Relaxed structures: R-3m PdCoO2(0001) on Im-3m Mo(111)

7 cells of PdCoO2(0001) on 3 of Mo(111), with [5-4-10] along [1-21]; the film is strained by +3.5% and +3.5% in the plane and −1.2% along its normal. The learned potential PET-MAD placed the film on the substrate, for up to three pairs of terminations. DFT then relaxed up to 6 Å on each side of the interface, with the rest of the substrate held and the rest of the film rigid, and the same atoms of each slab alone.

The interface (14 Co, 39 Mo, 28 O and 14 Pd atoms), relaxed in r2SCAN+rVV10:
95
Lattice="0 7.713 0 -6.6797 -3.8565 0 0 0 35.84" pbc="T T F"
Mo -4.448 -0.006 7.002
Mo -6.674 3.851 7.002
Mo -2.221 3.851 7.002
Mo -6.676 1.283 7.721
Mo -2.222 1.283 7.721
Mo -4.449 5.139 7.721
Mo -6.676 -1.289 8.446
Mo -4.45 2.567 8.446
Mo -2.223 6.424 8.446
Mo -4.45 -0.003 9.441
Mo -6.677 3.853 9.441
Mo -2.224 3.853 9.441
Mo -6.678 1.284 10.336
Mo -2.224 1.284 10.336
Mo -4.451 5.141 10.336
Mo -6.678 -1.287 11.228
Mo -4.452 2.57 11.228
Mo -2.225 6.426 11.228
Mo -4.453 0 12.183
Mo 0 0 12.183
Mo -2.227 3.857 12.183
Mo -4.454 -2.572 13.072
Mo -2.229 1.287 13.1
Mo -0.002 5.142 13.072
Mo -4.458 2.559 13.976
Mo -0.01 2.581 13.976
Mo -2.216 6.43 13.978
Mo -6.677 -3.845 14.889
Mo -4.446 -0.009 14.889
Mo -2.237 3.854 14.891
Mo -4.452 -2.57 15.709
Mo -6.678 1.286 15.767
Mo -2.226 1.284 15.827
Mo -4.478 2.473 16.703
Mo -0.068 2.638 16.703
Mo -2.128 6.45 16.703
Mo -6.43 -3.698 17.462
Mo -4.441 -0.303 17.462
Mo -2.505 3.999 17.462
Pd 0 5.134 18.441
Pd -5.737 -1.676 19.205
Pd -4.594 3.583 19.206
Pd -3.042 5.804 19.206
Pd -1.327 0.001 19.254
Pd -3.788 1.145 19.253
Pd -1.569 2.708 19.251
O -0.006 5.141 21.245
O -5.725 -1.483 21.292
O -0.967 0.172 21.294
O -3.828 0.744 21.294
O -1.902 2.936 21.292
O -4.77 3.5 21.292
O -2.883 5.692 21.293
Co -4.459 -2.573 22.225
Co -2.557 -0.37 22.219
Co -5.428 0.197 22.192
Co -0.639 1.83 22.218
Co -3.503 2.392 22.218
Co -6.373 2.917 22.193
Co -1.576 4.595 22.192
O -6.053 -3.131 23.13
O -4.147 -0.913 23.13
O -2.233 1.284 23.131
O -5.101 1.836 23.121
O -0.32 3.492 23.121
O -3.179 4.04 23.13
O -1.277 6.237 23.121
Pd -6.049 -3.121 25.114
Pd -4.141 -0.917 25.114
Pd -2.232 1.287 25.114
Pd -5.095 1.838 25.114
Pd -0.324 3.49 25.114
Pd -3.187 4.041 25.114
Pd -1.278 6.245 25.114
O -6.048 -3.116 27.082
O -4.14 -0.913 27.082
O -2.231 1.291 27.082
O -5.094 1.842 27.082
O -0.323 3.495 27.082
O -3.186 4.046 27.082
O -1.277 6.25 27.082
Co -5.732 -1.464 28.029
Co -0.961 0.189 28.029
Co -3.824 0.74 28.029
Co -1.915 2.944 28.029
Co -4.778 3.495 28.029
Co -0.007 5.147 28.029
Co -2.869 5.698 28.029
O -4.459 -2.567 28.857
O -2.551 -0.363 28.857
O -5.413 0.188 28.857
O -0.642 1.841 28.857
O -3.505 2.392 28.857
O -6.368 2.943 28.857
O -1.596 4.596 28.857

The strained slab of R-3m PdCoO2(0001) alone (14 Co, 28 O and 14 Pd atoms), relaxed in r2SCAN+rVV10:
56
Lattice="0 7.713 0 -6.6797 -3.8565 0 0 0 23.04" pbc="T T F"
Pd -5.734 -1.469 6.736
Pd -0.963 0.184 6.736
Pd -3.825 0.735 6.736
Pd -1.917 2.939 6.735
Pd -4.78 3.49 6.735
Pd -0.009 5.143 6.735
Pd -2.871 5.693 6.735
O -5.737 -1.475 8.754
O -0.965 0.179 8.755
O -3.828 0.73 8.755
O -1.92 2.934 8.754
O -4.782 3.485 8.754
O -0.012 5.138 8.754
O -2.874 5.688 8.753
Co -4.464 -2.576 9.673
Co -2.556 -0.373 9.672
Co -5.419 0.179 9.671
Co -0.648 1.832 9.672
Co -3.51 2.382 9.672
Co -6.372 2.933 9.672
Co -1.602 4.586 9.672
O -6.055 -3.126 10.593
O -4.147 -0.922 10.594
O -2.238 1.28 10.594
O -5.1 1.831 10.594
O -0.329 3.485 10.594
O -3.192 4.035 10.594
O -1.283 6.239 10.594
Pd -6.055 -3.124 12.587
Pd -4.146 -0.92 12.587
Pd -2.238 1.284 12.587
Pd -5.1 1.834 12.587
Pd -0.329 3.487 12.587
Pd -3.192 4.038 12.587
Pd -1.283 6.242 12.587
O -6.054 -3.119 14.556
O -4.145 -0.916 14.556
O -2.237 1.288 14.556
O -5.099 1.839 14.556
O -0.328 3.492 14.556
O -3.191 4.043 14.556
O -1.282 6.247 14.556
Co -5.737 -1.467 15.502
Co -0.966 0.186 15.502
Co -3.829 0.737 15.502
Co -1.921 2.941 15.502
Co -4.783 3.492 15.502
Co -0.012 5.144 15.502
Co -2.875 5.695 15.502
O -4.464 -2.57 16.33
O -2.556 -0.366 16.33
O -5.419 0.185 16.33
O -0.647 1.838 16.33
O -3.51 2.389 16.33
O -6.373 2.94 16.33
O -1.602 4.592 16.33

The interface (14 Co, 39 Mo, 28 O and 14 Pd atoms), relaxed in r2SCAN+rVV10:
95
Lattice="0 7.713 0 -6.6797 -3.8565 0 0 0 35.84" pbc="T T F"
Mo -4.448 -0.006 7.066
Mo -6.674 3.851 7.066
Mo -2.221 3.851 7.066
Mo -6.676 1.283 7.786
Mo -2.222 1.283 7.786
Mo -4.449 5.139 7.786
Mo -6.676 -1.289 8.51
Mo -4.45 2.567 8.51
Mo -2.223 6.424 8.51
Mo -4.45 -0.003 9.505
Mo -6.677 3.853 9.505
Mo -2.224 3.853 9.505
Mo -6.678 1.284 10.401
Mo -2.224 1.284 10.401
Mo -4.451 5.141 10.401
Mo -6.678 -1.287 11.292
Mo -4.452 2.57 11.292
Mo -2.225 6.426 11.292
Mo -4.453 0 12.248
Mo 0 0 12.248
Mo -2.227 3.857 12.248
Mo -2.215 1.29 13.148
Mo -4.454 5.13 13.148
Mo -0.009 5.148 13.147
Mo -4.458 2.579 14.032
Mo -0.004 2.565 14.033
Mo -2.22 6.428 14.034
Mo -4.451 0 14.859
Mo -2.225 3.856 14.979
Mo 0 7.711 14.986
Mo -2.244 1.312 15.848
Mo -4.419 5.143 15.849
Mo -0.015 5.113 15.849
Mo -6.658 -1.336 16.75
Mo -2.193 -1.249 16.754
Mo -4.498 2.58 16.752
Mo -4.455 0.002 17.357
Mo -6.677 3.854 17.496
Mo -2.222 3.855 17.535
O -6.401 -2.217 18.993
O -1.555 -0.588 18.992
O -5.387 2.795 18.991
O -4.444 -0.005 19.248
O -2.55 2.306 19.154
O -0.715 4.34 19.153
O -3.396 4.913 19.154
Co -1.281 1.116 20.039
Co -5.061 4.408 20.038
Co -0.319 6.035 20.038
Co -3.14 -1.128 20.1
Co -6.073 -0.573 20.098
Co -4.126 1.69 20.098
Co -2.22 3.853 20.212
O -6.673 3.853 20.932
O -4.752 -1.679 20.989
O -2.844 0.57 20.989
O -5.745 1.098 20.988
O -0.931 2.7 21.021
O -3.864 3.313 21.021
O -1.865 5.545 21.021
Pd -4.755 -1.666 22.988
Pd -2.854 0.565 22.988
Pd -5.736 1.095 22.988
Pd -0.931 2.721 23.003
Pd -3.849 3.303 23.003
Pd -6.675 3.854 22.967
Pd -1.885 5.539 23.003
O -4.768 -1.654 24.976
O -2.86 0.55 24.976
O -5.722 1.101 24.976
O -0.951 2.754 24.976
O -3.814 3.305 24.976
O -6.676 3.856 24.976
O -1.905 5.508 24.976
Co -6.359 -2.205 25.894
Co -1.588 -0.552 25.894
Co -4.451 -0.001 25.894
Co -2.542 2.203 25.894
Co -5.405 2.754 25.894
Co -0.634 4.407 25.894
Co -3.496 4.957 25.894
O -3.177 -1.102 26.798
O -6.04 -0.551 26.798
O -1.269 1.102 26.798
O -4.132 1.653 26.798
O -2.223 3.857 26.798
O -5.086 4.407 26.798
O -0.315 6.06 26.798
Pd -3.166 -1.092 28.849
Pd -6.029 -0.541 28.849
Pd -1.258 1.112 28.849
Pd -4.12 1.663 28.849
Pd -2.212 3.866 28.849
Pd -5.075 4.417 28.849
Pd -0.303 6.07 28.849

The strained slab of R-3m PdCoO2(0001) alone (14 Co, 28 O and 14 Pd atoms), relaxed in r2SCAN+rVV10:
56
Lattice="0 7.713 0 -6.6797 -3.8565 0 0 0 23.04" pbc="T T F"
O -6.358 -2.203 6.699
O -1.587 -0.551 6.699
O -4.449 0 6.699
O -2.541 2.204 6.698
O -5.404 2.755 6.699
O -0.633 4.408 6.699
O -3.495 4.959 6.699
Co -3.177 -1.102 7.548
Co -6.04 -0.55 7.548
Co -1.269 1.103 7.548
Co -4.131 1.653 7.548
Co -2.223 3.857 7.548
Co -5.086 4.408 7.548
Co -0.314 6.061 7.548
O -4.768 -1.652 8.488
O -2.86 0.551 8.488
O -5.722 1.102 8.488
O -0.951 2.755 8.488
O -3.814 3.306 8.488
O -6.677 3.857 8.488
O -1.905 5.51 8.488
Pd -4.769 -1.654 10.462
Pd -2.86 0.55 10.462
Pd -5.723 1.101 10.462
Pd -0.952 2.754 10.462
Pd -3.814 3.304 10.462
Pd -6.677 3.855 10.462
Pd -1.906 5.508 10.462
O -4.77 -1.656 12.458
O -2.861 0.548 12.458
O -5.724 1.099 12.458
O -0.953 2.752 12.458
O -3.816 3.303 12.458
O -6.678 3.854 12.458
O -1.907 5.506 12.458
Co -6.361 -2.206 13.376
Co -1.59 -0.554 13.376
Co -4.453 -0.003 13.376
Co -2.544 2.201 13.376
Co -5.407 2.752 13.376
Co -0.636 4.405 13.376
Co -3.498 4.956 13.376
O -3.179 -1.104 14.281
O -6.042 -0.553 14.281
O -1.271 1.1 14.281
O -4.133 1.651 14.281
O -2.225 3.855 14.281
O -5.088 4.406 14.281
O -0.317 6.059 14.281
Pd -3.168 -1.094 16.332
Pd -6.031 -0.543 16.332
Pd -1.259 1.11 16.332
Pd -4.122 1.661 16.332
Pd -2.214 3.864 16.332
Pd -5.077 4.415 16.332
Pd -0.305 6.068 16.332
